Relaxed structures: InBSeF4

In InBSeF4, every Se atom was replaced by S or Te. Each began in the structure of InBSeF4, and the atoms and the lattice relaxed within its symmetry.

InBSeF4 (F-43m), unstable to distortion according to a learned potential, relaxed in PBEsol (Quantum ESPRESSO):
{"group": "F-43m", "cell": {"a": 7.206}, "sites": [["B", "4d", 0.25, 0.25, 0.75], ["F", "16e", 0.1371, 0.1371, 0.8629], ["In", "4c", 0.25, 0.25, 0.25], ["Se", "4b", 0, 0, 0.5]]}

InBSF4 (F-43m), unstable to distortion according to a learned potential, relaxed in PBEsol (Quantum ESPRESSO):
{"group": "F-43m", "cell": {"a": 7.04}, "sites": [["B", "4d", 0.25, 0.25, 0.75], ["F", "16e", 0.1347, 0.1347, 0.8653], ["In", "4c", 0.25, 0.25, 0.25], ["S", "4b", 0, 0, 0.5]]}

InBTeF4 (F-43m), unstable to distortion according to a learned potential, relaxed in PBEsol (Quantum ESPRESSO):
{"group": "F-43m", "cell": {"a": 7.506}, "sites": [["B", "4d", 0.25, 0.25, 0.75], ["F", "16e", 0.1415, 0.1415, 0.8585], ["In", "4c", 0.25, 0.25, 0.25], ["Te", "4b", 0, 0, 0.5]]}

InBTeF4 (F-43m), held on the lattice of InBSeF4, relaxed in PBEsol (Quantum ESPRESSO):
{"group": "F-43m", "cell": {"a": 7.206}, "sites": [["B", "4d", 0.25, 0.25, 0.75], ["F", "16e", 0.1373, 0.1373, 0.8627], ["In", "4c", 0.25, 0.25, 0.25], ["Te", "4b", 0, 0, 0.5]]}
